Relaxed structures from a DFT study of HBr adsorbed on TiN(111), with a full layer of NH in the places of the next N

They can include metastable forms and reference structures, such as a clean host or a free molecule. Learned potentials proposed many of the starting structures, and made any amorphous part.

A slab (BrH13N48O12Ti48), relaxed in vdW-DF2 with the first 48 atoms held:
122
Lattice="10.6041 0 0 -5.3021 9.1834 0 0 0 27.6696" pbc="T T F"
O 1.768 0 5.124
O 7.069 0 5.124
O -0.883 1.531 5.124
O 4.418 1.531 5.124
O 1.768 3.061 5.124
O 7.069 3.061 5.124
O -0.883 4.592 5.124
O 4.418 4.592 5.124
O -3.535 6.122 5.124
O 1.768 6.122 5.124
O -0.883 7.653 5.124
O 4.418 7.653 5.124
Ti 3.534 0 6.098
Ti 8.837 0 6.098
Ti 0.883 1.531 6.098
Ti 6.186 1.531 6.098
Ti -1.768 3.061 6.098
Ti 3.534 3.061 6.098
Ti 0.883 4.592 6.098
Ti 6.186 4.592 6.098
Ti -1.768 6.122 6.098
Ti 3.534 6.122 6.098
Ti -4.418 7.653 6.098
Ti 0.883 7.653 6.098
N 0 0 7.348
N 5.302 0 7.348
N 2.651 1.531 7.348
N 7.953 1.531 7.348
N 0 3.061 7.348
N 5.302 3.061 7.348
N -2.651 4.592 7.348
N 2.651 4.592 7.348
N 0 6.122 7.348
N 5.302 6.122 7.348
N -2.651 7.653 7.348
N 2.651 7.653 7.348
Ti 1.768 0 8.597
Ti 7.069 0 8.597
Ti -0.883 1.531 8.597
Ti 4.418 1.531 8.597
Ti 1.768 3.061 8.597
Ti 7.069 3.061 8.597
Ti -0.883 4.592 8.597
Ti 4.418 4.592 8.597
Ti -3.535 6.122 8.597
Ti 1.768 6.122 8.597
Ti -0.883 7.653 8.597
Ti 4.418 7.653 8.597
N 3.544 0 9.847
N 8.837 0 9.849
N 0.884 1.53 9.847
N 6.187 1.534 9.845
N -1.77 3.067 9.848
N 3.536 3.062 9.847
N -1.766 6.122 9.847
N 3.533 6.117 9.847
N -4.419 7.654 9.847
N 0.885 7.65 9.845
N 0.882 4.589 9.852
N 6.184 4.596 9.851
Ti 0.003 0.002 11.098
Ti 5.333 0.002 11.105
Ti 2.651 1.532 11.093
Ti 7.958 1.548 11.099
Ti -0.009 3.049 11.109
Ti 5.303 3.062 11.097
Ti -2.651 4.601 11.112
Ti 2.651 4.585 11.112
Ti 0.001 6.124 11.098
Ti 5.293 6.138 11.11
Ti 2.656 7.637 11.099
Ti -2.652 7.652 11.093
N 1.753 0 12.338
N 7.079 0.001 12.346
N 4.421 1.535 12.336
N 1.764 3.062 12.347
N -0.885 4.592 12.35
N 4.416 4.592 12.35
N 7.066 6.123 12.348
N -0.881 7.649 12.337
N -0.88 1.528 12.353
N 7.069 3.059 12.353
N 1.767 6.125 12.352
N 4.423 7.657 12.354
Ti 8.762 0.001 13.516
Ti 3.536 0.005 13.573
Ti 6.177 1.538 13.639
Ti 0.909 1.575 13.608
Ti 3.528 3.055 13.636
Ti 8.834 3.062 13.64
Ti 0.877 4.602 13.618
Ti 6.179 4.589 13.618
Ti -1.774 6.137 13.638
Ti 3.532 6.128 13.64
Ti -4.395 7.615 13.607
Ti 0.873 7.652 13.638
N 5.292 0 14.685
N 2.658 1.532 14.658
N 7.961 1.52 14.693
N -0.003 3.066 14.695
N 5.298 3.056 14.702
N 2.649 4.593 14.696
N 7.951 4.591 14.695
N -0.005 6.128 14.703
N 5.299 6.118 14.695
N -2.644 7.652 14.658
N 2.659 7.664 14.694
N 0.155 0 14.934
H 4.603 9.181 15.501
H 0.858 0.001 15.703
H 2.659 1.385 15.685
H 7.925 1.498 15.712
H 0.031 3.011 15.714
H 5.272 3.046 15.722
H -2.66 4.616 15.715
H 2.641 4.558 15.715
H -0.029 6.13 15.723
H 5.333 6.164 15.714
H 2.619 7.677 15.713
H -2.645 7.795 15.685
H -0.14 9.18 15.7
Br 2.343 0 17.631
